Relaxed structures: P42/mnm RuO2(110) on Pm-3m NbIr3(100)

4 cells of RuO2(110) on 5 of NbIr3(100), with [1-1-2] along [012]; the film is strained by −1.2% and −2.7% in the plane and +0.8% along its normal. The learned potential PET-MAD placed the film on the substrate, for up to three pairs of terminations. DFT then relaxed up to 6 Å on each side of the interface, with the rest of the substrate held and the rest of the film rigid, and the same atoms of each slab alone.

The interface (45 Ir, 15 Nb, 64 O and 32 Ru atoms), relaxed in r2SCAN+rVV10:
156
Lattice="3.8878 7.7755 0 -7.7755 3.8878 0 0 0 38.4" pbc="T T F"
Ir -3.885 1.945 7.647
Ir 0.003 1.945 7.647
Ir -5.828 3.885 7.648
Ir -1.94 3.885 7.648
Ir -3.885 5.832 7.647
Ir 0.003 5.832 7.647
Ir -5.828 7.773 7.648
Ir -1.94 7.773 7.648
Ir 1.948 7.773 7.648
Ir -3.885 9.72 7.647
Nb -7.774 3.889 9.411
Nb -3.886 3.889 9.411
Nb 0.002 3.889 9.411
Nb -3.886 7.777 9.411
Nb 0.002 7.777 9.411
Ir -1.944 1.942 9.471
Ir -5.832 5.83 9.471
Ir -1.944 5.83 9.471
Ir 1.943 5.83 9.471
Ir -1.944 9.718 9.471
Ir 0 1.942 11.449
Ir -5.833 3.887 11.45
Ir -1.945 3.887 11.45
Ir 1.943 3.887 11.45
Ir -3.888 5.83 11.449
Ir 0 5.83 11.449
Ir -1.945 7.775 11.45
Ir 1.943 7.775 11.45
Ir -3.888 9.718 11.449
Ir 0 9.718 11.449
Nb -3.886 3.88 13.342
Nb 0 3.895 13.349
Nb -3.885 7.769 13.348
Nb -0.01 7.792 13.346
Ir -1.935 1.948 13.367
Ir -5.839 5.836 13.38
Ir -1.944 5.832 13.397
Ir 1.953 5.829 13.38
Ir -1.954 9.716 13.373
Nb -3.888 11.657 13.378
Ir -3.884 1.951 15.293
Ir -5.819 3.896 15.318
Ir -1.935 3.852 15.312
Ir -3.92 5.833 15.328
Ir 0.028 5.853 15.308
Ir -5.821 7.776 15.345
Ir -1.951 7.82 15.315
Ir 1.917 7.776 15.318
Ir -0.003 1.972 15.371
Ir -3.888 9.687 15.369
Ir -1.942 5.843 17.018
Nb 3.871 7.757 17.075
Ir -2.06 1.925 17.216
Ir -1.811 9.766 17.208
Nb 0.057 3.931 17.276
Ir -5.788 5.834 17.274
Ir 1.864 5.818 17.281
Nb -3.889 3.922 17.442
Nb -3.971 7.693 17.443
Nb 0.036 7.766 17.458
O -0.903 2.91 18.707
O -2.896 8.861 18.715
O -7.717 3.946 18.926
O -1.849 5.88 18.904
O -3.199 3.892 19.415
Ru -3.839 1.994 19.462
Ru 1.953 4.009 19.496
O -4.141 6.852 19.531
O -0.575 7.878 19.467
Ru -4.864 4.988 19.645
Ru 1.088 6.776 19.738
O 1.678 8.649 19.839
O -5.451 3.121 19.851
O -6.484 6.06 19.896
O 0.34 5.004 19.974
O 2.713 5.755 20.005
Ru -0.463 1.52 20.148
Ru -1.438 4.419 20.075
Ru -2.347 7.345 20.058
Ru -3.299 10.26 20.16
O -1.022 2.97 21.276
O -7.699 3.959 21.317
O -1.93 5.892 21.253
O -2.784 8.786 21.274
O -3.822 2.015 21.762
O -4.75 4.938 21.788
O 1.006 6.891 21.831
O -5.747 7.838 21.828
Ru -4.306 3.47 23.035
O 0.712 1.912 23.141
O -0.263 4.816 23.135
Ru 1.521 5.412 23.069
Ru -5.28 6.389 23.054
O -1.23 7.733 23.148
Ru 0.543 8.346 23.052
O -2.198 10.653 23.147
O -1.559 1.146 23.16
Ru -0.918 2.985 23.192
Ru -7.709 3.957 23.203
O -2.532 4.065 23.155
Ru -1.885 5.899 23.182
O -3.499 6.983 23.153
Ru -2.846 8.814 23.192
O -4.469 9.893 23.153
O -3.822 2.017 24.383
O -4.794 4.932 24.383
O 1.038 6.876 24.383
O -5.766 7.848 24.383
O -0.909 2.988 25.071
O -7.713 3.96 25.071
O -1.881 5.904 25.071
O -2.853 8.82 25.071
Ru -0.424 1.53 26.302
Ru -3.826 2.016 26.342
O -5.435 3.101 26.32
O -3.188 3.849 26.326
Ru -1.396 4.445 26.302
Ru -4.798 4.932 26.342
O 0.397 5.045 26.32
O 2.644 5.792 26.326
O -6.407 6.016 26.32
O -4.16 6.764 26.326
Ru 1.034 6.876 26.342
Ru -2.368 7.361 26.302
Ru -5.77 7.848 26.342
O -0.575 7.96 26.32
O 1.672 8.708 26.326
Ru -3.34 10.277 26.302
O -0.906 2.989 27.527
O -7.71 3.961 27.527
O -1.878 5.905 27.527
O -2.85 8.82 27.527
O -3.832 2.013 28.287
O -4.804 4.928 28.287
O 1.028 6.872 28.287
O -5.776 7.844 28.287
Ru -0.915 2.984 29.404
Ru -7.718 3.956 29.404
Ru -1.887 5.899 29.404
Ru -2.859 8.815 29.404
O -1.543 1.155 29.541
O -2.515 4.071 29.541
O -3.487 6.987 29.541
O -4.459 9.903 29.541
O 0.686 1.897 29.554
Ru -4.318 3.473 29.587
O -0.286 4.813 29.554
Ru 1.514 5.416 29.587
Ru -5.29 6.388 29.587
O -1.258 7.729 29.554
Ru 0.542 8.332 29.587
O -2.229 10.645 29.554
O -3.824 2.018 30.711
O -4.796 4.934 30.711
O 1.036 6.877 30.711
O -5.768 7.849 30.711

The strained slab of P42/mnm RuO2(110) alone (64 O and 32 Ru atoms), relaxed in r2SCAN+rVV10:
96
Lattice="3.8878 7.7755 0 -7.7755 3.8878 0 0 0 25.6" pbc="T T F"
O 0.061 0.141 6.809
O -0.911 3.057 6.809
O -1.883 5.973 6.809
O -2.855 8.889 6.809
Ru -0.431 1.597 7.913
Ru -1.403 4.513 7.913
Ru -2.375 7.429 7.913
Ru -3.347 10.345 7.913
O -5.429 3.17 7.991
O -3.208 3.91 7.984
O 0.403 5.114 7.991
O 2.623 5.854 7.984
O -6.401 6.086 7.991
O -4.18 6.826 7.984
O -0.569 8.03 7.991
O 1.651 8.77 7.984
Ru -3.833 2.082 8.148
Ru 1.999 4.026 8.148
Ru -4.805 4.998 8.148
Ru 1.027 6.942 8.148
O 0.055 0.139 9.241
O -0.917 3.055 9.241
O -1.889 5.971 9.241
O -2.861 8.887 9.241
O -3.829 2.084 10.007
O 2.003 4.028 10.007
O -4.801 5 10.007
O 1.031 6.944 10.007
Ru 0.058 0.141 11.169
O -1.553 1.224 11.192
O 0.697 1.974 11.192
Ru -0.914 3.057 11.169
Ru -4.315 3.542 11.24
O -2.525 4.139 11.192
O -0.275 4.889 11.192
Ru 1.517 5.486 11.24
Ru -1.886 5.972 11.169
Ru -5.287 6.458 11.24
O -3.497 7.055 11.192
O -1.247 7.805 11.192
Ru 0.545 8.402 11.24
Ru -2.858 8.888 11.169
O -4.468 9.971 11.192
O -2.219 10.721 11.192
O -3.829 2.084 12.457
O 2.003 4.028 12.457
O -4.801 5 12.457
O 1.031 6.944 12.457
O 0.056 0.14 13.146
O -0.916 3.056 13.146
O -1.888 5.972 13.146
O -2.86 8.888 13.146
Ru -0.431 1.597 14.377
Ru -3.833 2.084 14.416
O -5.442 3.168 14.395
O -3.195 3.916 14.4
Ru 1.999 4.028 14.416
Ru -1.403 4.513 14.377
Ru -4.805 5 14.416
O 0.39 5.112 14.395
O 2.637 5.86 14.4
O -6.414 6.084 14.395
O -4.167 6.832 14.4
Ru 1.027 6.944 14.416
Ru -2.374 7.429 14.377
O -0.582 8.028 14.395
O 1.665 8.776 14.4
Ru -3.347 10.345 14.377
O 0.059 0.141 15.601
O -0.913 3.057 15.601
O -1.885 5.972 15.601
O -2.857 8.888 15.601
O -3.839 2.08 16.362
O 1.993 4.024 16.362
O -4.811 4.996 16.362
O 1.021 6.94 16.362
Ru 0.05 0.136 17.479
Ru -0.922 3.051 17.479
Ru -1.894 5.967 17.479
Ru -2.866 8.883 17.479
O -1.55 1.223 17.615
O 0.679 1.965 17.628
O -2.522 4.139 17.615
O -0.292 4.881 17.628
O -3.494 7.054 17.615
O -1.265 7.797 17.628
O -4.465 9.97 17.615
O -2.236 10.713 17.628
Ru -4.325 3.54 17.661
Ru 1.507 5.484 17.661
Ru -5.297 6.456 17.661
Ru 0.535 8.4 17.661
O -3.831 2.085 18.785
O 2.001 4.029 18.785
O -4.803 5.001 18.785
O 1.029 6.945 18.785

The interface (45 Ir, 15 Nb, 64 O and 32 Ru atoms), relaxed in r2SCAN+rVV10:
156
Lattice="3.8878 7.7755 0 -7.7755 3.8878 0 0 0 38.4" pbc="T T F"
Ir -1.941 1.939 7.638
Nb -7.77 3.886 7.62
Nb -3.882 3.886 7.62
Nb 0.006 3.886 7.62
Ir -5.828 5.827 7.638
Ir -1.941 5.827 7.638
Ir 1.947 5.827 7.638
Nb -3.882 7.774 7.62
Nb 0.006 7.774 7.62
Ir -1.941 9.715 7.638
Ir 0.002 1.939 9.506
Ir -5.829 3.886 9.506
Ir -1.942 3.886 9.506
Ir -3.886 5.826 9.506
Ir 0.002 5.826 9.506
Ir -5.829 7.774 9.506
Ir -1.942 7.774 9.506
Ir 1.946 7.774 9.506
Ir -3.886 9.714 9.506
Ir 0.002 9.714 9.506
Ir -1.944 1.942 11.468
Nb -7.773 3.888 11.517
Nb -3.886 3.888 11.517
Nb 0.002 3.888 11.517
Ir -5.832 5.83 11.468
Ir -1.944 5.83 11.468
Ir 1.944 5.83 11.468
Nb -3.886 7.775 11.517
Nb 0.002 7.775 11.517
Ir -1.944 9.718 11.468
Ir -0.009 1.951 13.394
Ir -5.833 3.898 13.399
Ir -1.941 3.889 13.408
Ir -3.88 5.825 13.386
Ir 0.004 5.83 13.408
Ir -5.827 7.768 13.383
Ir -1.945 7.78 13.403
Ir 1.948 7.77 13.396
Ir -3.888 9.72 13.4
Ir 0 9.716 13.396
Ir -1.936 5.833 15.34
Ir -1.947 1.942 15.356
Nb -7.757 3.919 15.408
Ir 1.933 5.831 15.361
Ir -5.832 5.861 15.358
Nb -3.893 7.761 15.407
Ir -1.905 9.709 15.378
Nb -3.923 3.876 15.453
Nb 0.042 3.881 15.462
Nb 0.001 7.786 15.453
Ir -1.953 3.884 17.118
Ir -3.873 9.742 17.103
Ir 0.02 5.801 17.248
Ir -3.926 5.891 17.203
Ir -1.925 7.773 17.23
Ir 1.929 7.759 17.208
Ir 0.07 1.882 17.261
Ir -5.794 3.911 17.262
Ir -5.814 7.74 17.32
Ir -0.046 9.726 17.365
O -1.105 1.074 18.786
O -2.961 6.837 18.823
O -2.017 4.057 18.994
O -4.015 9.83 18.979
O -3.448 1.925 19.477
O -5.396 7.759 19.516
Ru -6.04 5.868 19.643
Ru -5.089 3.01 19.831
O -4.389 4.82 19.886
Ru 0.761 4.956 19.877
O 1.418 6.783 19.916
Ru -0.216 7.844 19.929
O 0.146 3.108 19.962
O -1.814 8.957 20.035
Ru -1.646 2.503 20.091
O -6.695 4.082 20.061
Ru 3.2 7.378 20.134
Ru -3.599 8.326 20.099
Ru -2.621 5.424 20.182
O -0.851 6.021 20.151
O -1.233 1.053 21.309
O -2.183 3.909 21.335
O -3.174 6.891 21.328
O -4.143 9.764 21.317
O -5.966 5.95 21.826
O -5.006 3.019 21.873
O 0.824 4.952 21.89
O -0.146 7.898 21.887
Ru 1.293 3.485 23.11
Ru -5.514 4.478 23.11
Ru 0.322 6.414 23.142
Ru -0.658 9.34 23.137
Ru -1.145 1.065 23.229
O -2.759 2.144 23.231
O -0.494 2.897 23.181
O -7.298 3.874 23.164
Ru -2.115 3.978 23.234
O -3.731 5.064 23.213
O -1.47 5.817 23.179
Ru -3.089 6.898 23.234
O 2.103 7.008 23.213
O -4.706 7.975 23.228
O -2.443 8.733 23.18
Ru -4.061 9.812 23.226
O -5.028 3.012 24.433
O 0.804 4.956 24.433
O -6 5.928 24.433
O -0.168 7.872 24.433
O -1.143 1.068 25.122
O -2.115 3.984 25.122
O -3.087 6.9 25.122
O -4.059 9.816 25.122
O -3.422 1.928 26.376
Ru -1.63 2.525 26.352
Ru -5.032 3.012 26.392
O 0.163 3.124 26.371
O -6.641 4.096 26.371
O -4.394 4.844 26.376
Ru 0.8 4.956 26.392
Ru -2.602 5.441 26.352
Ru -6.004 5.928 26.392
O -0.809 6.04 26.371
O 1.438 6.788 26.376
Ru 3.23 7.385 26.352
O -5.366 7.76 26.376
Ru -0.172 7.872 26.392
Ru -3.574 8.357 26.352
O -1.781 8.956 26.371
O -1.14 1.069 27.578
O -2.112 3.985 27.578
O -3.084 6.9 27.578
O -4.056 9.816 27.578
O -5.038 3.008 28.337
O 0.794 4.952 28.337
O -6.01 5.924 28.337
O -0.178 7.868 28.337
Ru -1.149 1.063 29.454
Ru -2.121 3.979 29.454
Ru -3.093 6.895 29.454
Ru -4.065 9.811 29.454
O -2.749 2.151 29.591
O -0.52 2.893 29.604
Ru 1.28 3.496 29.637
O -7.323 3.865 29.604
Ru -5.524 4.468 29.637
O -3.721 5.067 29.591
O -1.492 5.809 29.604
Ru 0.308 6.412 29.637
O 2.111 7.011 29.591
O -4.693 7.982 29.591
O -2.464 8.725 29.604
Ru -0.664 9.328 29.637
O -5.03 3.013 30.761
O 0.802 4.957 30.761
O -6.002 5.929 30.761
O -0.17 7.873 30.761
